Relaxed point defects in HgMgTe2 (I-42d)

Each is one defect in a periodic cell, named by the atoms that it adds and removes. Nearby atoms may have rearranged, and its site needn't be the most stable one. Unless it was free, the lattice is the bulk crystal's, which may come from another functional.

One interstitial H atom (HHg12Mg12Te24, charge +1), loosely relaxed in r2SCAN+rVV10:
49
Lattice="3.2324 -9.6973 -6.5131 3.2324 9.6973 -6.5131 9.6973 -3.2324 6.5131" pbc="T T T"
Hg 6.56 -3.301 -9.724
Mg 9.739 -0.077 -9.715
Hg 6.247 3.414 -9.563
Te 4.831 -4.887 -8.15
Te 8.084 -1.579 -8.105
Te 4.802 1.542 -8.095
Mg 6.508 -6.447 -6.618
Hg 3.258 -3.173 -6.525
Hg 9.719 -3.238 -6.486
Mg 6.479 0.007 -6.496
Mg 12.91 -0.022 -6.483
Hg 9.703 3.202 -6.486
Mg 6.468 6.46 -6.48
Te 8.028 -4.861 -4.904
Te 4.904 -1.603 -4.88
Te 11.339 -1.598 -4.86
Te 8.038 1.612 -4.867
Te 4.911 4.819 -4.896
Te 14.519 -4.887 -4.809
Te 4.943 -7.944 -4.734
H 6.016 -6.92 -3.931
Mg 6.466 -3.236 -3.279
Mg 12.906 -3.209 -3.271
Hg 3.274 0.088 -3.305
Hg 9.657 6.451 -3.289
Hg 9.673 -6.473 -3.247
Hg 9.693 0.028 -3.21
Mg 6.497 3.246 -3.248
Te 11.288 -11.228 -1.666
Te 11.314 -4.807 -1.654
Te 1.69 -1.684 -1.696
Te 8.089 -8.148 -1.607
Te 4.872 -4.776 -1.592
Te 8.084 -1.684 -1.642
Te 4.902 1.649 -1.633
Te 11.322 1.706 -1.623
Te 8.096 4.808 -1.603
Hg 12.546 6.057 -0.409
Mg 9.694 -3.257 -0.024
Hg 6.522 -0.018 0.002
Hg 12.879 0.019 0.011
Mg 9.692 3.228 0.033
Te 11.268 -8.061 1.574
Te 8.123 -4.842 1.622
Te 4.806 -1.604 1.609
Te 11.24 -1.625 1.607
Te 8.12 1.618 1.643
Mg 9.702 -6.473 3.213
Mg 9.719 0.01 3.228

One interstitial H atom (HHg12Mg12Te24, atomic moments summing to 0.5 μB), loosely relaxed in r2SCAN+rVV10:
49
Lattice="3.2324 -9.6973 -6.5131 3.2324 9.6973 -6.5131 9.6973 -3.2324 6.5131" pbc="T T T"
Hg 6.503 0.075 -12.901
Hg 6.44 -3.253 -9.778
Mg 9.733 -0.085 -9.747
Hg 6.246 3.339 -9.645
Te 4.824 -4.929 -8.168
Te 8.073 -1.605 -8.147
Te 4.788 1.517 -8.117
Mg 6.549 -6.439 -6.63
Hg 3.266 -3.23 -6.522
Hg 9.729 -3.232 -6.494
Mg 6.486 -0.009 -6.531
Hg 9.7 3.208 -6.529
Te 14.458 -4.888 -4.866
Te 8.059 -4.849 -4.912
Te 4.908 -1.615 -4.903
Te 11.375 -1.608 -4.877
Te 8.042 1.599 -4.895
Te 4.892 4.848 -4.898
Te 5.07 -7.834 -4.675
H 6.054 -6.804 -3.742
Hg 9.691 -6.497 -3.259
Mg 6.454 -3.26 -3.287
Mg 12.892 -3.279 -3.265
Hg 3.2 -0.049 -3.264
Mg 6.478 3.234 -3.291
Hg 9.698 -0.01 -3.242
Te 8.067 -1.691 -1.652
Te 4.875 1.627 -1.693
Te 8.076 4.802 -1.651
Te 11.309 -11.277 -1.647
Te 8.086 -8.167 -1.627
Te 4.839 -4.804 -1.626
Te 11.289 -4.832 -1.622
Te 1.59 -1.667 -1.628
Te 11.32 1.664 -1.643
Mg 9.705 -9.731 -0.028
Mg 3.205 -3.24 -0.041
Mg 9.678 -3.247 -0.011
Hg 6.466 -0.015 -0.007
Hg 12.895 0.004 0.03
Mg 9.69 3.229 -0.029
Te 11.229 -8.059 1.58
Te 8.105 -4.853 1.613
Te 4.78 -1.637 1.582
Te 11.244 -1.64 1.625
Te 8.122 1.613 1.598
Mg 9.688 -6.446 3.239
Hg 6.454 -3.215 3.242
Mg 9.659 -0.02 3.229
